Relaxed surfaces of TiSnO4 (Cmmm)

Miller indices refer to the conventional cell with roughly a = 6.7 Å, b = 6.7 Å, c = 3.1 Å. A slab's termination, or an adsorbate's site, needn't be the most stable one. Unless it was free, the lattice is the bulk crystal's, which may come from another functional.

A (100) slab with CO added as an adsorbate (1 C, 25 O, 6 Sn and 6 Ti atoms), relaxed in r2SCAN with the first 22 atoms held:
38
Lattice="6.1427 0 0 0 6.6434 0 0 0 24.0076" pbc="T T F"
O 0 0 6.094
O 3.071 0 6.094
Sn 1.536 0 7.308
Sn 4.607 0 7.308
O 1.536 2.14 7.348
O 4.607 2.14 7.348
O 1.536 4.503 7.348
O 4.607 4.503 7.348
Ti 0 3.322 7.56
Ti 3.071 3.322 7.56
O 0 0 8.798
O 3.071 0 8.798
O 0 3.322 9.409
O 3.071 3.322 9.409
Ti 0 0 10.754
Ti 3.071 0 10.754
O 1.536 1.243 10.754
O 4.607 1.243 10.754
Sn 1.536 3.322 10.754
Sn 4.607 3.322 10.754
O 1.536 5.401 10.754
O 4.607 5.401 10.754
O 0 3.329 12.102
O 3.071 3.321 12.081
O 0 6.64 12.716
O 3.071 6.633 12.713
Ti 3.073 3.229 13.924
Ti 0.001 3.418 13.977
O 1.574 2.131 14.133
O 4.568 2.13 14.132
Sn 1.537 0.001 14.191
Sn 4.605 0 14.191
O 1.516 4.508 14.152
O 4.626 4.507 14.153
O 0 0.037 15.416
O 3.071 6.621 15.418
O 6.142 3.171 16.363
C 0 2.832 17.443

A (100) slab with CO added as an adsorbate (1 C, 25 O, 6 Sn and 6 Ti atoms), relaxed in r2SCAN with the first 22 atoms held:
38
Lattice="6.1427 0 0 0 6.6434 0 0 0 24.0076" pbc="T T F"
O 0 0 6.094
O 3.071 0 6.094
Sn 1.536 0 7.308
Sn 4.607 0 7.308
O 1.536 2.14 7.348
O 4.607 2.14 7.348
O 1.536 4.503 7.348
O 4.607 4.503 7.348
Ti 0 3.322 7.56
Ti 3.071 3.322 7.56
O 0 0 8.798
O 3.071 0 8.798
O 0 3.322 9.409
O 3.071 3.322 9.409
Ti 0 0 10.754
Ti 3.071 0 10.754
O 1.536 1.243 10.754
O 4.607 1.243 10.754
Sn 1.536 3.322 10.754
Sn 4.607 3.322 10.754
O 1.536 5.401 10.754
O 4.607 5.401 10.754
O 0 3.315 12.101
O 3.071 3.304 12.079
O 0 0.008 12.721
O 3.072 0.022 12.714
Ti 3.07 3.401 13.917
Ti 6.141 3.222 14.003
O 1.59 4.509 14.113
O 4.553 4.508 14.114
O 1.512 2.127 14.177
O 4.63 2.126 14.177
Sn 1.538 6.637 14.188
Sn 4.604 6.635 14.189
O 3.071 0.008 15.42
O 0 6.549 15.418
C 0.002 3.595 16.339
O 0.005 3.796 17.44

A (100) slab (24 O, 6 Sn and 6 Ti atoms), relaxed in r2SCAN with the first 22 atoms held:
36
Lattice="6.1427 0 0 0 6.6434 0 0 0 24.0076" pbc="T T F"
O 0 0 6.094
O 3.071 0 6.094
Sn 1.536 0 7.308
Sn 4.607 0 7.308
O 1.536 2.14 7.348
O 4.607 2.14 7.348
O 1.536 4.503 7.348
O 4.607 4.503 7.348
Ti 0 3.322 7.56
Ti 3.071 3.322 7.56
O 0 0 8.798
O 3.071 0 8.798
O 0 3.322 9.409
O 3.071 3.322 9.409
Ti 0 0 10.754
Ti 3.071 0 10.754
O 1.536 1.243 10.754
O 4.607 1.243 10.754
Sn 1.536 3.322 10.754
Sn 4.607 3.322 10.754
O 1.536 5.401 10.754
O 4.607 5.401 10.754
O 0 3.314 12.094
O 3.071 3.327 12.094
O 3.071 0 12.712
O 0 6.642 12.712
Ti 0.001 3.23 13.945
Ti 3.072 3.408 13.945
O 1.511 2.135 14.157
O 4.631 2.136 14.157
O 1.559 4.502 14.161
O 4.582 4.503 14.161
Sn 1.535 6.64 14.2
Sn 4.606 6.641 14.2
O 3.071 0.028 15.415
O 6.142 6.618 15.415

A (100) slab with CO added as an adsorbate (1 C, 25 O, 6 Sn and 6 Ti atoms), relaxed in HSE06+D4 with the first 22 atoms held:
38
Lattice="6.1427 0 0 0 6.6434 0 0 0 24.0076" pbc="T T F"
O 0 0 6.094
O 3.071 0 6.094
Sn 1.536 0 7.308
Sn 4.607 0 7.308
O 1.536 2.14 7.348
O 4.607 2.14 7.348
O 1.536 4.503 7.348
O 4.607 4.503 7.348
Ti 0 3.322 7.56
Ti 3.071 3.322 7.56
O 0 0 8.798
O 3.071 0 8.798
O 0 3.322 9.409
O 3.071 3.322 9.409
Ti 0 0 10.754
Ti 3.071 0 10.754
O 1.536 1.243 10.754
O 4.607 1.243 10.754
Sn 1.536 3.322 10.754
Sn 4.607 3.322 10.754
O 1.536 5.401 10.754
O 4.607 5.401 10.754
O 0 3.32 12.085
O 3.072 3.303 12.066
O 0 0.006 12.698
O 3.071 0.023 12.692
Ti 3.074 3.411 13.889
Ti 0.003 3.211 13.968
O 1.498 2.132 14.138
O 4.643 2.134 14.14
O 1.602 4.502 14.08
O 4.539 4.505 14.079
Sn 1.538 6.635 14.149
Sn 4.604 6.638 14.149
O 3.07 0.024 15.366
O -0.001 6.541 15.364
C 6.13 3.62 16.305
O 6.117 3.817 17.402
